Relaxed structures: Cmcm ZrSi2(010) on Fm-3m La(100)

1 cell of ZrSi2(010) on 1 of La(100), with [100] along [011]; the film is strained by +1.4% and +0.9% in the plane and −0.7% along its normal. The learned potential PET-MAD placed the film on the substrate, for up to three pairs of terminations. DFT then relaxed up to 6 Å on each side of the interface, with the rest of the substrate held and the rest of the film rigid, and the same atoms of each slab alone.

The interface (5 La, 8 Si and 4 Zr atoms), relaxed in r2SCAN+rVV10:
17
Lattice="3.7156 0 0 0 3.7156 0 0 0 38.4" pbc="T T F"
La 0.004 3.695 6.593
La 1.865 1.846 8.941
La 0 0 11.659
La 1.837 1.87 14.01
La 0.007 3.715 17.062
Si 0.008 1.857 19.519
Si 1.866 3.715 19.504
Zr 1.867 1.857 21.715
Si 0.009 3.715 22.455
Si 0.009 1.857 23.993
Zr 1.866 0 24.778
Si 1.864 1.858 26.903
Si 0.009 3.713 26.907
Zr 0.007 1.856 29.008
Si 1.864 3.713 29.896
Si 1.862 1.858 31.585
Zr 0.001 0.001 31.905

The slab of Fm-3m La(100) alone (5 La atoms), relaxed in r2SCAN+rVV10:
5
Lattice="3.7156 0 0 0 3.7156 0 0 0 24" pbc="T T F"
La 0.004 3.695 6.9
La 1.865 1.846 9.248
La 0 0 11.966
La 1.855 1.859 14.425
La 3.712 3.712 16.832

The strained slab of Cmcm ZrSi2(010) alone (8 Si and 4 Zr atoms), relaxed in r2SCAN+rVV10:
12
Lattice="3.7156 0 0 0 3.7156 0 0 0 25.6" pbc="T T F"
Si 1.869 0.003 6.576
Si 0.012 1.861 6.589
Zr 1.869 1.861 8.839
Si 0.011 0.003 9.494
Si 0.012 1.861 11.062
Zr 1.869 0.004 11.847
Si 0.012 0.001 13.976
Si 1.867 1.861 13.972
Zr 0.01 1.86 16.077
Si 1.867 0.001 16.965
Si 1.865 1.862 18.654
Zr 0.004 0.004 18.974

The interface (5 La, 8 Si and 4 Zr atoms), relaxed in r2SCAN+rVV10:
17
Lattice="3.7156 0 0 0 3.7156 0 0 0 40.32" pbc="T T F"
La 0.004 3.695 7.406
La 1.865 1.846 9.755
La 0 0 12.472
La 1.855 1.861 15.063
La 0.02 0.018 17.665
Si 1.921 1.906 19.447
Zr 0.086 0.063 20.676
Si 1.943 0.062 22.773
Si 0.083 1.921 22.776
Zr 1.942 1.92 24.93
Si 0.085 0.062 25.713
Si 0.086 1.922 27.248
Zr 1.943 0.065 28.032
Si 0.087 0.066 30.18
Si 1.944 1.923 30.176
Zr 0.084 1.921 32.287
Si 1.942 0.062 32.821

The strained slab of Cmcm ZrSi2(010) alone (8 Si and 4 Zr atoms), relaxed in r2SCAN+rVV10:
12
Lattice="3.7156 0 0 0 3.7156 0 0 0 25.92" pbc="T T F"
Si 1.955 1.931 6.683
Zr 0.098 0.073 7.143
Si 1.956 0.073 9.259
Si 0.098 1.931 9.265
Zr 1.956 1.931 11.408
Si 0.099 0.073 12.19
Si 0.1 1.933 13.725
Zr 1.957 0.076 14.509
Si 0.101 0.076 16.658
Si 1.957 1.934 16.653
Zr 0.098 1.931 18.765
Si 1.956 0.073 19.298

The interface (5 La, 8 Si and 4 Zr atoms), relaxed in r2SCAN+rVV10:
17
Lattice="3.7156 0 0 0 3.7156 0 0 0 38.4" pbc="T T F"
La 0.004 3.695 6.644
La 1.865 1.846 8.992
La 0 0 11.709
La 1.827 1.875 14.318
La 3.677 0.01 16.732
Zr 1.805 1.87 19.198
Si 3.662 0.012 19.794
Si 3.661 1.869 21.353
Zr 1.802 0.012 22.198
Si 3.661 0.011 24.329
Si 1.8 1.871 24.325
Zr 3.658 1.868 26.455
Si 1.801 0.011 27.238
Si 1.8 1.865 28.789
Zr 3.656 0.006 29.518
Si 1.796 0.003 31.675
Si 3.662 1.87 31.676

The strained slab of Cmcm ZrSi2(010) alone (8 Si and 4 Zr atoms), relaxed in r2SCAN+rVV10:
12
Lattice="3.7156 0 0 0 3.7156 0 0 0 25.6" pbc="T T F"
Zr 1.78 1.871 6.592
Si 3.638 0.013 6.938
Si 3.639 1.87 8.626
Zr 1.781 0.012 9.498
Si 3.641 0.01 11.627
Si 1.78 1.871 11.623
Zr 3.638 1.868 13.753
Si 1.781 0.01 14.536
Si 1.78 1.864 16.087
Zr 3.636 0.006 16.816
Si 1.775 0.003 18.973
Si 3.641 1.869 18.974
